Relaxed point defects in ZnSnSbP (Cc)

Each is one defect in a periodic cell, named by the atoms that it adds and removes. Nearby atoms may have rearranged, and its site needn't be the most stable one. Unless it was free, the lattice is the bulk crystal's, which may come from another functional.

One interstitial Sb atom (P12Sb13Sn12Zn12, charge +3), loosely relaxed in r2SCAN+rVV10:
49
Lattice="-4.1936 -8.4311 5.9358 4.1936 -8.4311 -5.9358 8.4503 -4.2156 5.9139" pbc="T T T"
Sb 4.297 -9.159 -4.333
Sn 2.664 -5.164 -3.125
Sn 6.709 -9.345 -2.933
Sb 2.245 -7.562 -1.566
Sb 6.372 -11.722 -1.529
P 2.444 -11.541 -1.54
Sn 8.74 -11.796 -0.066
Sn 0.395 -11.712 -0.086
Zn 4.253 -11.398 -0.051
Sn 4.577 -7.393 0.005
Zn 0.075 -7.425 0.213
Sn 0.382 -3.07 0.19
P 0.488 -13.785 1.348
Sb 8.565 -9.359 1.34
P 8.74 -13.815 1.438
P 4.364 -9.526 1.361
Sb 4.3 -13.535 1.465
P 0.301 -5.312 1.476
Sb 4.261 -5.075 1.496
Sb 0.057 -9.533 1.605
Zn 10.57 -14.003 2.891
Sn 6.681 -13.672 2.897
Zn 6.047 -9.699 2.876
Sn 6.657 -5.127 2.917
Zn 6.284 -18.175 2.961
Zn 2.214 -13.902 2.976
Sn 2.445 -9.395 3.027
Zn 2.142 -5.501 2.971
Sn -1.746 -5.209 2.99
Sb 8.396 -9.678 4.248
Sb 6.401 -15.98 4.445
P 2.428 -15.703 4.447
P -1.839 -11.57 4.436
P 6.576 -11.608 4.432
Sb -1.992 -7.567 4.441
P 2.38 -7.306 4.434
Sb 2.204 -11.752 4.473
Sb 6.383 -7.414 4.526
Zn 8.5 -19.795 5.829
Zn 4.25 -15.461 5.888
Zn 0.02 -11.356 5.9
Sn 0.35 -7.475 5.947
Sn 4.513 -11.625 6.035
Zn 4.14 -7.212 5.961
P 4.54 -13.745 7.418
P 0.308 -9.555 7.381
Sb 4.286 -9.302 7.515
Zn 6.307 -13.97 8.929
P 2.42 -11.532 10.374

One interstitial Sb atom (P12Sb13Sn12Zn12, charge -1), loosely relaxed in r2SCAN+rVV10:
49
Lattice="-4.1936 -8.4311 5.9358 4.1936 -8.4311 -5.9358 8.4503 -4.2156 5.9139" pbc="T T T"
Sb 4.356 -9.324 -4.391
Sn 2.403 -5.13 -2.978
Zn 2.231 -9.71 -2.896
Sn 6.714 -9.423 -2.881
Sb 2.103 -7.475 -1.485
Sb 6.452 -11.727 -1.337
P 10.656 -11.733 -1.337
P 2.533 -11.417 -1.302
Sn 0.385 -11.666 0.016
Sn 4.507 -7.38 -0.034
Sn 0.359 -3.273 0.099
Zn 4.353 -11.34 0.172
Sn 8.752 -11.54 0.306
Sb 8.599 -8.864 1.321
P 0.232 -13.8 1.392
P 8.911 -13.808 1.41
Sb -0.102 -9.308 1.447
P 4.486 -9.41 1.473
Sb 4.396 -13.531 1.645
P 0.252 -5.332 1.554
Sb 4.307 -5.139 1.618
Zn 6.464 -9.506 2.75
Zn 2.027 -13.917 2.858
Sn 6.919 -13.613 2.925
Sn 2.349 -9.282 2.876
Zn 2.096 -5.434 3.02
Zn -2.073 -9.93 3.119
Sn -1.765 -4.971 3.077
Sn 6.435 -5.549 3.401
P 6.791 -11.392 4.131
Sb 6.624 -16.125 4.185
Sb 2.067 -11.662 4.259
Sb -2.195 -7.489 4.257
P 2.358 -15.686 4.378
P 2.264 -7.288 4.443
P -1.707 -11.65 4.636
Sb 6.298 -7.916 4.819
Sn 4.656 -12.416 5.053
Zn 4.239 -15.025 5.635
Zn 4.077 -6.996 5.833
Zn 8.404 -19.842 5.863
Zn 8.364 -11.294 5.894
Sn 0.174 -7.403 5.949
Zn 0.167 -11.395 6.056
P 0.324 -9.514 7.428
Sb 4.311 -11.659 7.703
P 4.292 -14.3 7.931
Sb 4.126 -8.628 7.896
Zn 2.098 -10.477 8.586

One interstitial Sb atom (P12Sb13Sn12Zn12, charge -3), loosely relaxed in r2SCAN+rVV10:
49
Lattice="-4.1936 -8.4311 5.9358 4.1936 -8.4311 -5.9358 8.4503 -4.2156 5.9139" pbc="T T T"
Sb 4.338 -9.346 -4.395
Zn 2.16 -9.78 -2.947
Sn 6.725 -9.399 -2.891
Sn 2.42 -5.157 -2.945
Sb 2.125 -7.527 -1.505
Sb 6.491 -11.689 -1.31
P 10.601 -11.69 -1.317
P 2.455 -11.487 -1.345
Sn 0.301 -11.702 0.014
Sn 4.527 -7.407 -0.044
Sn 0.364 -3.266 0.035
Zn 4.307 -11.362 0.105
Sn 8.776 -11.634 0.456
P 8.812 -13.996 1.413
P 0.249 -13.822 1.408
Sb -0.098 -9.28 1.369
Sb 8.599 -8.856 1.399
Sb 4.396 -13.581 1.546
P 4.475 -9.443 1.455
P 0.295 -5.319 1.497
Sb 4.334 -5.146 1.583
Zn 2.078 -13.847 2.849
Zn 6.454 -9.548 2.773
Sn 2.312 -9.207 2.821
Sn 6.835 -13.798 2.995
Zn -2.027 -9.97 3.039
Zn 2.125 -5.371 3.017
Sn -1.794 -5.011 2.959
Zn 6.223 -18.292 3.184
Sn 6.564 -5.422 3.251
P 6.818 -11.445 4.056
Sb -2.358 -7.546 4.073
Sb 2.066 -11.552 4.223
P 2.363 -15.644 4.365
P 2.225 -7.249 4.413
P -1.647 -11.636 4.635
Sb 6.236 -16.071 4.684
Sb 6.324 -7.793 4.684
Sn 4.648 -12.261 5.033
Zn 4.18 -14.753 5.551
Zn 8.378 -19.85 5.847
Zn 8.367 -11.256 5.824
Zn 4.071 -7.202 5.79
Sn 0.067 -7.454 5.86
Zn 0.226 -11.373 6.091
P 0.37 -9.493 7.464
Sb 4.144 -11.674 7.661
Sb 4.132 -8.845 7.765
P 4.385 -14.623 7.861

One interstitial Sb atom (P12Sb13Sn12Zn12, charge +2, atomic moments summing to 0.5 μB), loosely relaxed in r2SCAN+rVV10:
49
Lattice="-4.1936 -8.4311 5.9358 4.1936 -8.4311 -5.9358 8.4503 -4.2156 5.9139" pbc="T T T"
Sb 4.312 -9.277 -4.428
Zn 2.155 -9.722 -3.02
Sn 6.68 -9.362 -2.957
Sn 2.733 -5.161 -2.798
Sb 6.351 -11.689 -1.456
P 2.321 -11.529 -1.544
Sb 2.147 -7.54 -1.504
Zn 4.126 -11.494 -0.076
Zn 0.057 -15.53 0.006
Sn 8.754 -11.762 -0.048
Sn 0.331 -11.663 0.026
Sn 4.491 -7.465 0.044
Zn 0.058 -7.05 -0.021
Sn 0.519 -3.216 0.106
Sb 9.26 -9.274 1.131
P 8.788 -13.816 1.389
P 4.102 -9.654 1.375
Sb -0.047 -9.282 1.433
P 0.446 -13.739 1.474
Sb 4.344 -13.564 1.514
P 0.317 -5.302 1.503
Sb 4.251 -5.105 1.56
Sb 6.931 -8.166 1.992
Sn 6.76 -13.635 2.926
Zn 5.727 -10.312 2.854
Zn 6.33 -18.049 2.966
Zn 2.229 -13.918 2.98
Zn -2.101 -9.687 2.983
Sn 2.209 -9.401 3.033
Zn 2.114 -5.47 3.024
Sn -1.769 -5.164 2.952
Sn 6.658 -4.95 3.015
P 2.343 -15.747 4.44
Sb -2.023 -7.5 4.448
P 2.352 -7.311 4.437
P 6.635 -19.798 4.471
Sb 6.384 -15.909 4.47
Sb 2.183 -11.766 4.492
P 6.629 -11.587 4.469
P -1.709 -11.464 4.466
Sb 6.553 -7.274 4.618
Zn 4.199 -15.26 5.784
Zn 4.167 -7.212 5.888
Sn 4.554 -11.635 5.958
Zn 0.083 -11.363 6
Sn 0.331 -7.468 5.962
P 0.327 -9.532 7.423
Sb 4.298 -9.308 7.433
P 4.504 -13.66 7.453

One interstitial Sb atom (P12Sb13Sn12Zn12, charge -2, atomic moments summing to 0.5 μB), loosely relaxed in r2SCAN+rVV10:
49
Lattice="-4.1936 -8.4311 5.9358 4.1936 -8.4311 -5.9358 8.4503 -4.2156 5.9139" pbc="T T T"
Sb 4.327 -9.348 -4.39
Sn 2.387 -5.141 -2.961
Zn 2.173 -9.758 -2.921
Sn 6.703 -9.405 -2.889
Sb 2.099 -7.502 -1.499
Sb 6.473 -11.7 -1.32
P 10.629 -11.714 -1.337
P 2.474 -11.467 -1.33
Sn 0.315 -11.702 0.002
Sn 4.507 -7.395 -0.045
Zn 4.314 -11.343 0.126
Sn 0.348 -3.272 0.055
Sn 8.771 -11.56 0.391
P 8.852 -13.895 1.399
P 0.215 -13.817 1.402
Sb -0.106 -9.306 1.393
Sb 8.554 -8.811 1.405
P 4.466 -9.427 1.462
P 0.292 -5.332 1.511
Sb 4.359 -13.536 1.603
Sb 4.326 -5.137 1.587
Zn 6.434 -9.563 2.773
Sn 2.316 -9.246 2.841
Zn 2.017 -13.873 2.874
Sn 6.855 -13.704 2.921
Zn 2.12 -5.386 3.008
Sn -1.754 -5.008 3.01
Zn -2.046 -9.935 3.078
Sn 6.508 -5.487 3.301
P 6.772 -11.444 4.11
Sb 2.033 -11.592 4.247
Sb -2.27 -7.522 4.188
Sb 6.404 -16.081 4.401
P 2.357 -15.665 4.372
P 2.222 -7.26 4.413
P -1.688 -11.639 4.632
Sb 6.295 -7.851 4.736
Sn 4.602 -12.361 5.051
Zn 4.277 -14.952 5.551
Zn 4.055 -7.046 5.78
Zn 8.382 -19.859 5.865
Zn 8.352 -11.287 5.859
Sn 0.113 -7.414 5.912
Zn 0.174 -11.372 6.08
P 0.335 -9.494 7.444
Sb 4.203 -11.671 7.703
Sb 4.223 -8.805 7.698
P 4.358 -14.517 7.881
Zn 2.102 -10.042 8.909

One interstitial Sn atom (P12Sb12Sn13Zn12, charge +2), loosely relaxed in r2SCAN+rVV10:
49
Lattice="-4.1936 -8.4311 5.9358 4.1936 -8.4311 -5.9358 8.4503 -4.2156 5.9139" pbc="T T T"
Sb 4.23 -9.338 -4.438
Zn 2.102 -9.726 -2.956
Sn 2.394 -5.198 -2.983
Sn 6.579 -9.428 -2.927
P 2.371 -11.53 -1.49
Sb 2.155 -7.535 -1.488
Sb 6.354 -11.758 -1.442
Sn 8.731 -11.662 0.018
Zn 4.19 -11.402 0
Sn 4.533 -7.541 -0.032
Zn 0.051 -7.179 0.011
Sn 0.371 -11.673 0.056
Sn 0.308 -3.302 0.097
P 8.749 -13.754 1.447
Sb 8.49 -9.29 1.447
P 0.253 -13.771 1.465
Sb 4.268 -13.577 1.487
P 4.473 -9.586 1.458
Sb 0.026 -9.329 1.521
P 0.269 -5.387 1.507
Sb 4.249 -5.275 1.571
Zn 2.095 -14.04 2.892
Sn 6.692 -13.608 2.901
Zn 6.351 -9.728 2.868
Sn 2.424 -9.316 2.939
Zn 2.051 -5.482 3.024
Sn -1.769 -5.183 3.011
Zn 6.349 -17.882 3.138
Sn 6.661 -5.413 3.188
Sb 2.208 -11.757 4.297
P 6.773 -11.519 4.308
P 2.389 -15.764 4.432
P -1.968 -11.537 4.375
Sb -2.079 -7.538 4.455
P 2.389 -7.3 4.456
Sb 6.403 -15.794 4.577
Sb 6.365 -7.752 4.604
Sn 4.739 -11.66 5.76
Zn -0.178 -11.383 5.802
Zn 8.434 -19.797 5.913
Zn 4.176 -15.53 5.938
Sn 0.314 -7.46 5.893
Zn 4.199 -7.08 5.917
Sn 2.133 -11.517 7.298
P 4.433 -13.708 7.378
P 0.245 -9.516 7.409
Sb 4.336 -9.271 7.389
Zn 6.285 -13.9 8.841
P 2.382 -11.547 10.376

One interstitial Sn atom (P12Sb12Sn13Zn12, charge +1, atomic moments summing to 0.5 μB), loosely relaxed in r2SCAN+rVV10:
49
Lattice="-4.1936 -8.4311 5.9358 4.1936 -8.4311 -5.9358 8.4503 -4.2156 5.9139" pbc="T T T"
Sb 4.227 -9.355 -4.435
Zn 2.096 -9.728 -2.958
Sn 6.603 -9.406 -2.954
Sn 2.379 -5.175 -2.976
Sb 6.337 -11.737 -1.461
P 2.34 -11.529 -1.482
Sb 2.172 -7.53 -1.494
Sn 8.703 -11.63 0.037
Zn 4.175 -11.402 -0.012
Sn 4.537 -7.52 -0.033
Zn 0.065 -7.189 0.003
Sn 0.325 -11.669 0.053
Sn 0.312 -3.317 0.094
P 8.771 -13.755 1.408
P 4.443 -9.574 1.438
Sb 8.518 -9.198 1.39
P 0.243 -13.766 1.473
Sb 4.279 -13.568 1.485
Sb -0.025 -9.334 1.538
P 0.244 -5.396 1.515
Sb 4.244 -5.267 1.58
Zn 6.365 -9.666 2.774
Zn 2.097 -13.994 2.897
Sn 6.728 -13.602 2.868
Sn 2.398 -9.332 2.952
Zn 2.037 -5.48 3.013
Sn -1.815 -5.178 3.004
Zn 6.297 -17.938 3.136
Sn 6.561 -5.509 3.299
P 6.959 -11.456 4.123
Sb 2.277 -11.754 4.342
P 2.389 -15.743 4.419
P -1.923 -11.538 4.422
P 2.35 -7.296 4.449
Sb 6.374 -15.791 4.535
Sb -2.107 -7.522 4.478
Sb 6.322 -7.852 4.681
Sn 4.974 -11.693 5.704
Zn -0.088 -11.426 5.847
Zn 8.39 -19.804 5.931
Zn 4.17 -15.415 5.914
Sn 0.291 -7.475 5.922
Zn 4.149 -7.076 5.915
Sn 2.361 -11.631 7.32
P 0.271 -9.558 7.4
Sb 4.294 -9.274 7.382
P 4.309 -13.697 7.486
Zn 6.218 -13.904 8.89
P 2.344 -11.577 10.397

Sb in place of one Zn atom (P12Sb13Sn12Zn11, charge +3), loosely relaxed in r2SCAN+rVV10:
48
Lattice="-4.1936 -8.4311 5.9358 4.1936 -8.4311 -5.9358 8.4503 -4.2156 5.9139" pbc="T T T"
Sb 4.267 -9.487 -4.279
Sn 6.754 -9.358 -2.911
Sn 2.35 -5.214 -2.903
Sb 6.368 -11.737 -1.506
P 2.388 -11.498 -1.503
Sb 2.15 -7.528 -1.394
Sn 0.312 -3.31 -0.068
Sb 0.102 -15.662 -0.027
Sn 0.31 -11.618 -0.04
Zn 4.232 -11.349 -0.023
Sn 4.557 -7.479 0.035
Sn 8.681 -11.684 0.073
P 8.669 -13.785 1.46
Sb 4.272 -13.527 1.465
P 4.502 -9.562 1.464
Sb 0.076 -9.311 1.512
Sb 8.462 -9.314 1.501
P 0.285 -5.324 1.473
Sb 4.253 -5.115 1.493
P 0.304 -13.664 1.553
Zn 6.379 -18.079 2.937
Sn 6.66 -5.243 2.908
Sn -1.798 -5.073 2.893
Zn 2.206 -13.935 2.992
Zn 10.415 -13.862 3.006
Sn 6.633 -13.59 2.967
Zn 6.317 -9.727 2.956
Sn 2.468 -9.379 2.967
Zn 2.118 -5.493 2.961
Sb -1.818 -7.573 4.242
Sb 6.374 -15.944 4.44
Sb 2.15 -11.728 4.427
P 6.6 -11.523 4.423
Sb 6.361 -7.54 4.438
P 2.407 -7.302 4.419
P 2.4 -15.731 4.46
P -1.799 -11.539 4.45
Zn 4.243 -15.599 5.916
Sn 4.546 -11.714 5.885
Zn 0.035 -11.391 5.932
Zn 8.405 -11.352 5.921
Zn 4.227 -7.151 5.916
Sn 0.436 -7.468 5.995
P 4.504 -13.777 7.355
P 0.333 -9.575 7.388
Sb 4.278 -9.36 7.362
Zn 6.318 -14.078 8.786
P 2.298 -11.551 10.307

Sb in place of one Zn atom (P12Sb13Sn12Zn11, charge +1), loosely relaxed in r2SCAN+rVV10:
48
Lattice="-4.1936 -8.4311 5.9358 4.1936 -8.4311 -5.9358 8.4503 -4.2156 5.9139" pbc="T T T"
Sb 4.282 -9.425 -4.365
Sn 6.702 -9.386 -2.938
Sn 2.502 -5.087 -2.93
Sb 6.33 -11.747 -1.505
Sb 2.131 -7.49 -1.546
P 2.387 -11.435 -1.444
Sn 8.736 -11.757 -0.091
Sn 4.488 -7.576 -0.065
Zn 4.229 -11.361 0.023
Zn 0.013 -7.107 -0.009
Sn 0.278 -3.272 -0.04
Sn 0.347 -11.551 0.069
P 8.713 -13.821 1.39
Sb 8.588 -9.406 1.444
Sb 4.151 -5.227 1.354
Sb 4.318 -13.54 1.523
P 4.509 -9.572 1.495
P 0.225 -5.301 1.495
Sb 0.04 -9.221 1.555
P 0.54 -13.373 1.792
Sn 6.552 -5.377 2.715
Zn 10.488 -13.895 2.923
Zn 6.411 -9.783 2.914
Zn 2.085 -5.499 2.949
Sn 6.713 -13.671 2.954
Sn 2.446 -9.396 2.99
Sn -1.818 -5.056 3.006
Zn 2.355 -13.863 3.195
Sb 6.463 -16.056 4.424
P 6.652 -11.583 4.406
Sb 6.364 -7.6 4.38
Sb -2.084 -7.482 4.438
P 2.328 -7.308 4.429
P 2.421 -15.788 4.49
P -1.842 -11.47 4.474
Sb 2.245 -11.679 4.589
Zn 4.324 -15.667 5.888
Zn 0.004 -11.395 5.938
Zn 4.207 -7.189 5.856
Sb 8.228 -19.62 6.031
Sn 4.649 -11.68 5.971
Sn 0.307 -7.461 5.977
P 4.517 -13.824 7.323
P 0.293 -9.566 7.378
Sb 4.309 -9.325 7.405
Zn 2.152 -9.779 8.805
Zn 6.285 -13.945 8.861
P 2.229 -11.755 10.044

Zn in place of one P atom (P11Sb12Sn12Zn13, charge +1), loosely relaxed in r2SCAN+rVV10:
48
Lattice="-4.1936 -8.4311 5.9358 4.1936 -8.4311 -5.9358 8.4503 -4.2156 5.9139" pbc="T T T"
Sb 4.234 -9.213 -4.436
Sn 6.606 -9.397 -2.949
Sn 2.636 -5.208 -2.827
P 2.456 -11.41 -1.653
Sb 6.371 -11.751 -1.466
Sb 2.09 -7.533 -1.389
Sn 0.444 -11.776 -0.191
Sn 8.753 -11.642 0.004
Zn 4.194 -11.342 -0.044
Sn 0.281 -3.207 -0.001
Sn 4.476 -7.544 0.067
Zn 0.478 -13.817 1.445
P 8.638 -13.748 1.409
Sb 4.148 -13.559 1.44
Sb 0.047 -9.474 1.423
P 0.298 -5.312 1.442
P 4.502 -9.608 1.523
Sb 4.231 -5.155 1.489
Sb 8.643 -9.365 1.616
Zn 6.324 -18.084 2.934
Zn 10.471 -13.787 2.875
Sn 6.595 -13.57 2.941
Sn 2.402 -9.395 2.947
Sn 6.625 -5.155 2.924
Sn -1.745 -5.082 2.892
Zn 6.375 -9.682 2.968
Zn 2.099 -5.499 2.977
Zn 2.386 -13.966 3.326
Sb -1.929 -7.494 4.281
Sb 6.401 -15.921 4.428
P 6.579 -11.516 4.437
Sb 6.367 -7.482 4.434
P 2.359 -7.326 4.432
Sb 2.099 -11.683 4.527
P -1.868 -11.496 4.475
P 2.403 -15.873 4.604
Zn 8.551 -19.959 5.607
Sn 4.538 -11.678 5.938
Zn 8.395 -11.384 5.947
Sn 0.319 -7.507 5.934
Zn 4.212 -7.152 5.887
Zn 4.307 -15.662 6.015
Zn -0.079 -11.375 5.98
P 4.491 -13.762 7.387
P 0.267 -9.561 7.422
Sb 4.286 -9.315 7.403
Zn 6.352 -13.994 8.81
P 2.384 -11.494 10.321

Zn in place of one P atom (P11Sb12Sn12Zn13, charge -1), relaxed in r2SCAN+rVV10:
48
Lattice="-4.1936 -8.4311 5.9358 4.1936 -8.4311 -5.9358 8.4503 -4.2156 5.9139" pbc="T T T"
Sb 4.28 -9.267 -4.427
Sn 2.626 -5.13 -2.995
Sn 6.645 -9.425 -2.921
P 2.375 -11.423 -1.584
Sb 2.127 -7.45 -1.46
Sb 6.349 -11.786 -1.439
Sn 0.328 -11.926 -0.128
Sn 8.741 -11.66 0.042
Zn 4.145 -11.399 -0.01
Sn 4.482 -7.57 0.039
Zn -0.001 -7.212 0.022
Sn 0.304 -3.243 0.031
P 8.73 -13.787 1.419
Sb 0.018 -9.51 1.382
Zn 0.64 -13.933 1.504
P 4.432 -9.619 1.529
P 0.297 -5.35 1.465
Sb 4.238 -5.176 1.484
Sb 4.183 -13.544 1.568
Sb 8.52 -9.42 1.681
Zn 10.547 -13.794 2.919
Sn 6.657 -13.532 2.9
Zn -2.07 -9.77 2.938
Sn -1.743 -5.076 2.933
Zn 6.314 -18.057 2.978
Zn 6.273 -9.737 2.994
Sn 2.335 -9.455 2.963
Zn 2.113 -5.523 2.991
Sn 6.61 -5.155 2.963
Zn 2.237 -14.185 3.21
Sb -1.906 -7.497 4.32
P 6.569 -19.914 4.419
Sb 6.361 -15.856 4.415
P 2.353 -7.364 4.447
Sb 2.134 -11.824 4.455
P -1.87 -11.516 4.487
P 6.576 -11.526 4.486
Sb 6.376 -7.504 4.453
P 2.469 -15.932 4.67
Zn 8.56 -20.003 5.634
Zn -0.019 -11.395 5.935
Zn 4.215 -7.2 5.909
Sn 4.509 -11.726 5.955
Sn 0.335 -7.461 6.001
Zn 4.331 -15.721 6.102
P 4.487 -13.783 7.446
P 0.292 -9.581 7.411
Sb 4.286 -9.353 7.436

Zn in place of one P atom (P11Sb12Sn12Zn13, charge -3), relaxed in r2SCAN+rVV10:
48
Lattice="-4.1936 -8.4311 5.9358 4.1936 -8.4311 -5.9358 8.4503 -4.2156 5.9139" pbc="T T T"
Sb 4.3 -9.262 -4.565
Zn 2.172 -9.532 -3.061
Sn 2.737 -5.089 -3.088
Sn 6.606 -9.385 -2.967
P 2.418 -11.353 -1.617
Sb 2.13 -7.39 -1.555
Sb 6.353 -11.745 -1.46
Sn 0.502 -11.805 0.028
Sn 8.744 -11.65 0.019
Zn 4.158 -11.386 -0.017
Sn 4.459 -7.565 -0.013
Sn 0.362 -3.261 0.048
Zn 0.612 -13.986 1.361
P 8.734 -13.762 1.419
Sb 0.011 -9.37 1.371
Sb 4.211 -5.177 1.427
P 4.417 -9.592 1.514
P 0.287 -5.362 1.468
Sb 4.124 -13.537 1.578
Sb 8.544 -9.408 1.666
Sn 6.635 -13.579 2.892
Sn 6.571 -5.191 2.924
Zn 6.325 -18.034 3.003
Zn 6.281 -9.71 2.965
Sn 2.317 -9.387 2.959
Zn 2.112 -5.505 2.98
Sn -1.724 -5.062 2.977
Zn 2.11 -14.085 3.185
P -1.847 -11.493 4.45
P 6.565 -11.527 4.435
Sb -2.025 -7.477 4.351
Sb 6.477 -15.88 4.506
Sb 2.168 -11.758 4.461
Sb 6.406 -7.516 4.464
P 2.349 -7.317 4.476
P 2.448 -15.874 4.613
Zn 8.393 -19.815 5.714
Zn 8.45 -11.378 5.877
Zn -0.009 -11.344 5.912
Zn 4.237 -7.182 5.919
Sn 4.532 -11.692 5.969
Sn 0.266 -7.437 5.968
Zn 4.329 -15.722 6.051
P 4.472 -13.788 7.422
P 0.298 -9.539 7.419
Sb 4.313 -9.33 7.463
Zn 6.374 -13.92 8.847
P 2.336 -11.537 10.286

Zn in place of one P atom (P11Sb12Sn12Zn13, charge -2, atomic moments summing to 0.5 μB), loosely relaxed in r2SCAN+rVV10:
48
Lattice="-4.1936 -8.4311 5.9358 4.1936 -8.4311 -5.9358 8.4503 -4.2156 5.9139" pbc="T T T"
Sb 4.29 -9.267 -4.507
Sn 2.698 -5.1 -3.069
Sn 6.622 -9.387 -2.948
P 2.395 -11.378 -1.609
Sb 6.347 -11.749 -1.457
Sb 2.138 -7.403 -1.521
Sn 0.403 -11.847 -0.068
Sn 8.74 -11.647 0.017
Zn 4.148 -11.383 -0.021
Sn 4.473 -7.552 0.008
Sn 0.335 -3.247 0.019
Zn 0.653 -13.955 1.396
P 8.737 -13.76 1.414
Sb 0.024 -9.419 1.371
P 4.424 -9.594 1.511
P 0.292 -5.343 1.456
Sb 4.227 -5.167 1.463
Sb 4.148 -13.525 1.571
Sb 8.538 -9.407 1.664
Zn 10.589 -13.76 2.883
Sn 6.646 -13.533 2.884
Sn 6.596 -5.158 2.943
Sn -1.734 -5.058 2.948
Zn 6.306 -18.032 2.979
Zn 6.282 -9.7 2.968
Sn 2.331 -9.407 2.959
Zn 2.106 -5.501 2.982
Zn 2.162 -14.097 3.199
Sb -1.971 -7.475 4.33
Sb 6.41 -15.849 4.443
P -1.855 -11.499 4.447
Sb 2.151 -11.769 4.47
P 6.576 -11.505 4.451
Sb 6.386 -7.495 4.453
P 2.349 -7.326 4.459
P 2.454 -15.879 4.63
Zn 8.477 -19.883 5.681
Zn -0.027 -11.368 5.926
Zn 8.46 -11.385 5.891
Zn 4.222 -7.177 5.915
Sn 4.529 -11.695 5.959
Sn 0.295 -7.435 5.977
Zn 4.322 -15.716 6.067
P 4.48 -13.777 7.425
P 0.283 -9.548 7.404
Sb 4.296 -9.328 7.448
Zn 6.382 -13.939 8.835
P 2.355 -11.493 10.312

Zn in place of one Sb atom (P12Sb11Sn12Zn13, charge +1), loosely relaxed in r2SCAN+rVV10:
48
Lattice="-4.1936 -8.4311 5.9358 4.1936 -8.4311 -5.9358 8.4503 -4.2156 5.9139" pbc="T T T"
Sb 4.254 -9.298 -4.357
Sn 6.687 -9.357 -2.954
Sn 2.245 -5.249 -2.885
Sb 6.384 -11.741 -1.527
Zn 2.238 -7.56 -1.465
P 2.392 -11.531 -1.403
Sn 4.458 -7.635 -0.11
Sn 0.288 -11.747 0.038
Sn 8.751 -11.659 -0.032
Zn 4.283 -11.395 0.026
Sn 0.319 -3.195 -0.006
Sb 0.2 -9.332 1.443
Sb 8.455 -9.279 1.41
P 0.334 -5.312 1.422
Sb 4.267 -5.218 1.382
P 8.72 -13.714 1.488
Sb 4.253 -13.593 1.483
P 4.576 -9.587 1.508
P 0.17 -13.783 1.568
Zn 10.52 -14.063 2.929
Sn 6.636 -13.601 2.95
Zn -2.052 -9.642 2.909
Zn 2.171 -5.498 2.927
Sn -1.741 -5.155 2.941
Sn 6.635 -5.164 2.906
Zn 6.328 -18.146 2.954
Zn 2.077 -13.918 2.95
Zn 6.402 -9.686 2.961
Sn 2.539 -9.373 2.984
Sb 6.39 -15.946 4.433
P 2.395 -15.716 4.437
Sb 2.174 -11.725 4.444
P -1.819 -11.501 4.418
P 6.605 -11.52 4.405
Sb 6.397 -7.49 4.437
P 2.425 -7.284 4.442
Sb -2.038 -7.494 4.477
Zn 8.42 -19.795 5.94
Zn 4.237 -15.516 5.878
Sn 4.549 -11.654 5.932
Zn 0.007 -11.414 5.923
Zn 8.361 -11.376 5.901
Sn 0.368 -7.503 5.924
Zn 4.265 -7.137 5.931
P 4.54 -13.739 7.383
P 0.315 -9.588 7.379
Sb 4.299 -9.306 7.436
P 2.415 -11.531 10.346

Zn in place of one Sb atom (P12Sb11Sn12Zn13, charge -1), relaxed in r2SCAN+rVV10:
48
Lattice="-4.1936 -8.4311 5.9358 4.1936 -8.4311 -5.9358 8.4503 -4.2156 5.9139" pbc="T T T"
Sb 4.223 -9.263 -4.331
Sn 6.675 -9.338 -2.936
Sn 2.46 -5.344 -2.784
Sb 6.399 -11.736 -1.513
P 2.415 -11.525 -1.455
Zn 2.092 -7.564 -1.388
Sn 4.427 -7.625 -0.206
Zn 0.001 -15.551 0.014
Sn 0.35 -11.686 0.047
Sn 8.75 -11.643 0.021
Zn 4.285 -11.388 0.023
Sn 0.296 -3.222 0.056
P 0.308 -5.396 1.39
Sb 4.272 -5.246 1.368
P 0.247 -13.733 1.489
P 8.684 -13.731 1.496
Sb 4.268 -13.587 1.487
P 4.571 -9.566 1.487
Sb 0.072 -9.337 1.54
Sb 8.558 -9.323 1.559
Zn 2.153 -5.493 2.907
Sn -1.731 -5.169 2.934
Sn 6.608 -5.175 2.924
Zn 6.337 -18.132 2.985
Zn 10.478 -14 2.979
Zn 2.099 -13.936 2.954
Sn 6.625 -13.604 2.997
Zn -2.097 -9.723 2.993
Zn 6.386 -9.723 2.973
Sn 2.504 -9.375 2.95
Sb 2.14 -11.719 4.43
Sb 6.39 -7.506 4.448
P 2.413 -7.291 4.432
Sb 6.42 -15.948 4.486
P 2.443 -15.715 4.471
P -1.872 -11.53 4.483
P 6.555 -11.538 4.459
Sb -2.043 -7.509 4.465
Zn 8.478 -11.502 5.794
Sn 4.502 -11.708 5.936
Zn -0.011 -11.411 5.934
Sn 0.362 -7.503 5.93
Zn 4.251 -7.146 5.93
Zn 4.256 -15.617 5.966
P 4.511 -13.772 7.415
P 0.31 -9.584 7.4
Sb 4.293 -9.338 7.429
P 2.404 -11.541 10.369
